Relaxed structures from a DFT study of interstitial O in amorphous Ga-Zn oxide (Ga:Zn = 2:1)

They can include metastable forms and reference structures, such as a clean host or a free molecule. Learned potentials proposed many of the starting structures, and made any amorphous part.

A periodic cell (Ga48O97Zn24, charge -2), relaxed in HSE06:
169
Lattice="12.835 0 0 0 12.835 0 0 0 12.835" pbc="T T T"
Ga 4.919 2.226 0.028
Ga 9.159 8.032 0.057
O 1.403 9.964 0.238
Ga 10.827 3.163 0.254
O 1.218 12.766 0.316
O 9.171 3.744 0.442
O 3.992 8.58 0.438
O 6.667 2.504 0.53
O 11.616 12.219 0.489
O 8.923 0.277 0.659
O 9.381 9.838 0.66
Ga 1.823 1.7 0.751
O 10.855 7.199 0.823
Ga 3.232 10.177 0.826
O 1.964 3.758 0.891
O 5.708 5.977 0.955
O 0.744 6.863 1.02
O 3.616 1.615 1.141
Ga 0.283 11.272 1.112
Ga 4.174 7.04 1.413
Ga 7.528 1.153 1.54
O 8.552 7.104 1.586
O 6.213 12.759 1.635
O 12.065 9.734 1.791
Zn 10.628 0.376 1.893
O 11.081 2.474 1.994
Zn 1.581 5.32 1.99
Ga 6.919 6.632 2.11
Ga 0.134 8.172 2.184
Ga 10.312 10.014 2.269
O 1.034 1.696 2.529
Ga 10.156 6.951 2.602
O 5.587 7.86 2.629
O 3.546 10.704 2.576
O 12.719 4.74 2.717
O 4.994 3.799 2.806
O 3.156 6.259 2.843
O 8.135 2.183 2.91
O 0.878 11.558 2.899
O 9.93 11.654 2.946
Zn 3.676 2.339 2.966
Ga 12.61 2.964 2.966
Zn 4.976 12.085 2.958
Zn 9.59 3.449 3.054
O 1.586 8.629 3.251
Zn 6.763 3.499 3.357
O 11.874 7.318 3.403
O 9.649 8.701 3.403
O 7.288 5.445 3.48
O 10.172 5.317 3.564
Ga 0.534 0.315 3.713
Ga 2.083 10.353 3.671
O 4.464 0.856 3.896
Ga 4.101 4.968 3.853
O 11.558 0.622 3.964
Ga 5.707 9.045 3.991
O 6.126 10.825 4.028
O 2.75 3.706 4.143
Ga 12.085 5.702 4.272
Zn 2.036 7.255 4.504
Ga 10.198 12.077 4.721
O 12.648 3.076 4.835
O 7.123 8.082 4.875
O 0.962 5.705 5.042
Ga 8.758 8.986 4.99
Ga 6.8 6.215 5.063
O 6.647 2.817 5.22
O 9.644 3.111 5.154
O 4.989 5.911 5.193
O 4.352 9.031 5.203
O 1.332 0.502 5.328
Ga 5.405 1.424 5.334
Ga 1.387 3.904 5.325
O 8.659 10.813 5.299
O 2.145 10.551 5.446
Zn 9.652 5.002 5.535
Zn 11.224 1.917 5.599
Ga 6.946 11.386 5.596
O 9.457 0.607 5.833
O 11.437 11.306 5.807
Ga 8.215 2.058 5.854
O 6.786 0.347 5.986
O 11.31 5.817 6.055
Ga 2.853 0.694 6.337
O 7.967 5.566 6.313
Ga 3.925 10.52 6.262
O 4.218 12.327 6.312
O 4.04 2.128 6.385
O 2.519 7.261 6.399
Zn 4.418 7.474 6.351
O 9.545 8.46 6.519
Zn 0.109 12.356 6.605
O 12.598 8.556 6.671
Zn 11.04 9.72 6.81
Zn 1.435 9.361 6.935
O 5.973 10.604 7.036
O 1.875 3.968 7.091
O 11.823 1.015 7.292
Ga 12.033 6.957 7.315
Ga 2.036 5.796 7.419
Zn 9.957 12.798 7.599
O 8.096 2.868 7.674
O 3.04 10.102 7.846
O 1.93 0.529 7.949
Ga 7.485 4.645 7.883
Zn 9.039 7.295 7.9
O 5.542 7.52 7.873
Zn 5.748 12.472 7.857
Zn 4.701 3.014 7.976
O 0.468 11.075 8.084
O 5.682 4.636 8.232
O 0.548 6.277 8.411
Zn 5.973 9.292 8.505
O 10.414 10.997 8.525
Zn 1.76 2.518 8.567
O 10.859 7.513 8.629
O 7.914 12.532 8.582
O 5.934 1.478 8.743
Ga 2.28 11.631 8.687
O 3.075 5.996 8.94
O 8.229 5.96 8.942
Ga 4.911 6.173 8.955
Ga 11.761 1.445 9.089
Ga 7.841 1.57 9.058
O 9.942 1.256 9.173
O 4.157 12.248 9.28
O 3.459 2.525 9.428
O 12.827 2.88 9.443
Ga 12.058 11.125 9.451
Ga 8.755 11.151 9.491
O 7.714 9.652 9.552
Ga 4.493 1.121 9.934
Ga 1.423 6.475 10.097
O 12.308 12.806 10.227
Ga 11.298 7.936 10.329
O 5.128 9.387 10.398
O 1.989 10.996 10.413
O 12.257 9.605 10.537
O 5.285 6.593 10.677
O 2.139 8.083 10.681
Zn 3.961 10.919 10.715
O 8.071 2.055 10.841
Zn 8.009 6.521 10.776
O 1.583 4.797 10.953
O 12.582 6.857 11.072
O 9.495 11.761 11.065
Zn 9.629 0.889 11.165
Ga 0.249 3.53 11.158
O 9.761 7.578 11.197
Ga 6.79 9.431 11.211
Ga 1.206 9.563 11.23
Zn 3.963 7.901 11.398
O 7.179 4.887 11.51
O 5.13 0.924 11.604
O 11.171 1.81 11.902
O 0.959 2.05 11.947
O 4.475 3.788 11.984
Ga 12.6 0.496 12.052
Ga 7.823 3.33 12.142
Ga 5.481 5.393 12.066
O 7.418 7.966 12.062
O 7.066 10.977 12.162
Ga 2.803 4.528 12.322
O 11.972 4.446 12.382
O 4.019 11.32 12.554
O 3.487 6.165 12.652
Ga 8.769 11.411 12.722
Zn 5.66 12.202 12.725
Ga 12.195 6.282 12.787
